Relaxed structures: Fd-3m Ag2MoO4(110) on P42/mnm TiO2(110)

1 cell of Ag2MoO4(110) on 3 of TiO2(110), with [1-10] along [1-10]; the film is strained by −0.7% and −4.0% in the plane and +4.0% along its normal. The learned potential PET-MAD placed the film on the substrate, for up to three pairs of terminations. DFT then relaxed up to 6 Å on each side of the interface, with the rest of the substrate held and the rest of the film rigid, and the same atoms of each slab alone.

The interface (24 Ag, 12 Mo, 120 O and 36 Ti atoms), relaxed in r2SCAN+rVV10:
192
Lattice="0 6.4877 0 -8.8722 0 0 0 0 53.76" pbc="T T F"
O -8.862 6.484 6.841
O -5.905 6.484 6.841
O -2.947 6.484 6.841
Ti -7.375 0.003 7.903
Ti -4.418 0.003 7.903
Ti -1.461 0.003 7.903
O -7.389 2.026 7.969
O -4.431 2.026 7.969
O -1.474 2.026 7.969
O -7.388 4.46 7.974
O -4.43 4.46 7.974
O -1.473 4.46 7.974
Ti -8.869 3.245 8.296
Ti -5.911 3.245 8.296
Ti -2.954 3.245 8.296
O -5.915 0.003 9.379
O -2.957 0.003 9.379
O 0 0.003 9.379
O -5.915 3.242 10.093
O -2.957 3.242 10.093
O 0 3.242 10.093
Ti -8.861 6.487 11.231
Ti -5.903 6.487 11.231
Ti -2.946 6.487 11.231
O -7.394 1.298 11.34
O -4.436 1.298 11.34
O -1.479 1.298 11.34
O -7.394 5.187 11.34
O -4.437 5.187 11.34
O -1.48 5.187 11.34
Ti -7.394 3.243 11.452
Ti -4.437 3.243 11.452
Ti -1.479 3.243 11.452
O -5.915 3.244 12.628
O -2.957 3.244 12.628
O 0 3.244 12.628
O -5.915 0 13.332
O -2.957 0 13.332
O 0 0 13.332
Ti -7.394 0 14.601
Ti -4.436 0 14.601
Ti -1.479 0 14.601
O -7.394 1.974 14.601
O -4.436 1.974 14.601
O -1.479 1.974 14.601
Ti -5.915 3.244 14.601
Ti -2.957 3.244 14.601
Ti 0 3.244 14.601
O -7.394 4.514 14.601
O -4.436 4.514 14.601
O -1.479 4.514 14.601
O -5.915 0 15.871
O -2.957 0 15.871
O 0 0 15.871
O -5.915 3.244 16.576
O -2.957 3.244 16.576
O 0 3.244 16.576
Ti -5.915 0 17.845
Ti -2.957 0 17.845
Ti 0 0 17.845
O -7.394 1.27 17.845
O -4.436 1.27 17.845
O -1.479 1.27 17.845
Ti -7.394 3.244 17.845
Ti -4.436 3.244 17.845
Ti -1.479 3.244 17.845
O -7.394 5.218 17.845
O -4.436 5.218 17.845
O -1.479 5.218 17.845
O -5.915 3.244 19.115
O -2.957 3.244 19.115
O 0 3.244 19.115
O -5.915 0 19.819
O -2.957 0 19.819
O 0 0 19.819
Ti -1.478 0.03 20.927
Ti -7.341 0.046 21.088
Ti -4.487 0.051 21.083
O -7.401 1.956 21.11
O -4.428 1.956 21.104
O -1.479 1.954 21.1
O -7.392 4.53 21.089
O -4.428 4.529 21.093
O -1.486 4.527 21.072
Ti -5.912 3.296 21.16
Ti -2.95 3.274 21.171
Ti -0.004 3.271 21.168
O -0.023 6.447 22.333
O -2.945 6.463 22.349
O -5.91 0.006 22.381
O -5.9 3.277 23.049
O -2.933 3.266 23.08
O -0.029 3.294 23.055
Ti -8.87 6.439 24.117
Ti -2.959 6.486 24.128
O -7.468 1.253 24.312
O -4.375 1.255 24.402
Ti -7.361 3.276 24.435
Ti -5.917 0.087 24.471
O -1.481 1.212 24.48
Ti -4.429 3.283 24.501
Ti -1.481 3.261 24.471
O -7.408 5.26 24.464
O -4.427 5.279 24.51
O -1.487 5.25 24.501
O -5.918 3.177 25.542
O -8.847 3.193 25.614
O -2.938 3.24 25.64
O -6.079 0.327 26.345
Ag -8.866 1.267 26.79
O -0.357 5.744 27.52
Ag -2.587 2.925 27.947
O -6.723 4.263 27.89
Mo -5.584 0.719 28.044
O -4.701 2.215 28.154
Mo -8.345 4.419 28.42
Ag -2.296 6.087 28.399
O -0.385 2.855 28.456
O -4.458 5.957 28.584
O -6.98 0.818 29.106
Ag -4.982 4.101 29.762
Ag -0.279 1.225 30.139
O -8.19 4.824 30.122
O -2.721 1.245 30.244
O -2.514 4.396 30.209
O -4.961 2.636 31.511
Mo -3.841 1.221 31.605
Ag -7.163 2.95 31.597
O -4.809 6.223 31.575
Mo -1.587 4.524 31.706
Ag -7.14 6.249 31.656
O -0.775 6.104 31.798
O -0.522 3.094 31.854
O -2.922 1.284 33.119
O -2.671 4.51 33.118
Ag -0.579 1.274 33.338
Ag -5.018 4.518 33.336
O -7.109 1.271 33.559
O -7.362 4.527 33.557
Mo -6.123 1.294 35.038
O -5.095 2.751 35.037
Ag -2.798 2.898 35.037
O -0.502 3.046 35.04
Mo -8.344 4.501 35.039
O -0.477 5.956 35.038
Ag -2.8 6.14 35.036
O -5.119 6.325 35.036
O -7.107 1.266 36.517
O -7.358 4.528 36.518
Ag -0.581 1.274 36.735
Ag -5.015 4.518 36.737
O -2.926 1.283 36.956
O -2.673 4.515 36.958
Mo -3.907 1.257 38.438
O -4.914 2.712 38.437
Ag -7.236 2.896 38.435
O -0.683 3.081 38.435
Mo -1.687 4.537 38.437
O -0.658 5.995 38.436
Ag -7.234 6.142 38.436
O -4.938 6.29 38.439
O -2.922 1.284 39.917
O -2.671 4.51 39.916
Ag -0.579 1.274 40.136
Ag -5.018 4.518 40.134
O -7.109 1.271 40.357
O -7.362 4.527 40.355
Mo -6.063 1.275 41.796
O -5.062 2.753 41.774
Mo -8.352 4.521 41.818
O -5.055 6.292 41.775
Ag -2.782 2.878 41.919
O -0.509 3.067 41.862
O -0.517 5.973 41.864
Ag -2.786 6.134 41.926
O -7.053 1.274 43.249
O -7.259 4.525 43.202
Ag -0.9 1.267 43.534
Ag -4.988 4.517 43.556
O -3.503 1.272 43.81
O -2.794 4.514 44.083
O -0.49 3.046 45.035
O -0.487 5.977 45.033
Ag -7.254 2.894 45.196
Ag -7.248 6.137 45.199
Mo -1.476 4.512 45.289
Mo -4.185 1.287 45.443
O -5.199 2.775 45.713
O -5.205 6.297 45.743
O -2.89 1.297 46.54
Ag -4.301 4.532 46.791
O -2.111 4.519 46.911

The strained slab of Fd-3m Ag2MoO4(110) alone (24 Ag, 12 Mo and 48 O atoms), relaxed in r2SCAN+rVV10:
84
Lattice="0 6.4877 0 -8.8722 0 0 0 0 33.6" pbc="T T F"
O -6.672 1.377 6.666
Ag -8.71 0.734 6.937
O -7.375 4.261 7.018
O -1.092 5.518 7.314
O -0.686 2.683 7.989
Mo -8.758 4.323 8.005
Mo -5.959 1.488 8.257
Ag -2.792 2.832 8.306
Ag -2.919 6.091 8.295
O -4.903 2.926 8.355
O -5.035 0 8.589
O -7.197 1.637 9.538
O -8.229 4.778 9.631
Ag -0.512 1.137 9.974
Ag -5.247 4.584 9.966
O -2.63 4.52 10.219
O -2.817 1.191 10.259
Ag -7.236 6.1 11.514
Mo -3.912 1.263 11.648
O -4.902 2.742 11.552
Ag -7.197 3.005 11.599
O -0.626 3.048 11.7
Mo -1.63 4.518 11.674
O -4.979 6.316 11.659
O -0.659 6.014 11.766
O -2.926 1.287 13.115
O -2.675 4.513 13.114
Ag -0.583 1.277 13.334
Ag -5.021 4.521 13.332
O -7.113 1.274 13.555
O -7.366 4.53 13.553
Mo -6.127 1.297 15.033
O -5.099 2.754 15.033
Ag -2.802 2.901 15.033
O -0.506 3.049 15.036
Mo -8.348 4.504 15.035
O -0.481 5.959 15.034
Ag -2.804 6.143 15.032
O -5.123 6.328 15.032
O -7.111 1.27 16.513
O -7.362 4.531 16.514
Ag -0.585 1.277 16.731
Ag -5.019 4.521 16.733
O -2.93 1.286 16.952
O -2.677 4.518 16.954
Mo -3.911 1.26 18.434
O -4.918 2.715 18.433
Ag -7.24 2.899 18.431
O -0.687 3.084 18.431
Mo -1.691 4.541 18.432
O -0.662 5.998 18.432
Ag -7.239 6.145 18.432
O -4.942 6.293 18.435
O -2.926 1.287 19.913
O -2.675 4.513 19.912
Ag -0.583 1.277 20.131
Ag -5.021 4.521 20.13
O -7.113 1.274 20.353
O -7.366 4.53 20.351
Mo -6.067 1.278 21.792
O -5.066 2.756 21.77
Mo -8.356 4.524 21.814
O -5.059 6.295 21.771
Ag -2.786 2.881 21.915
O -0.513 3.07 21.858
O -0.521 5.976 21.86
Ag -2.79 6.138 21.922
O -7.057 1.277 23.245
O -7.263 4.528 23.198
Ag -0.904 1.27 23.53
Ag -4.992 4.52 23.552
O -3.507 1.276 23.806
O -2.798 4.518 24.079
O -0.494 3.049 25.031
O -0.491 5.98 25.029
Ag -7.258 2.897 25.192
Ag -7.252 6.14 25.195
Mo -1.48 4.516 25.285
Mo -4.189 1.29 25.439
O -5.203 2.779 25.709
O -5.209 6.3 25.739
O -2.894 1.3 26.536
Ag -4.305 4.535 26.787
O -2.115 4.522 26.907
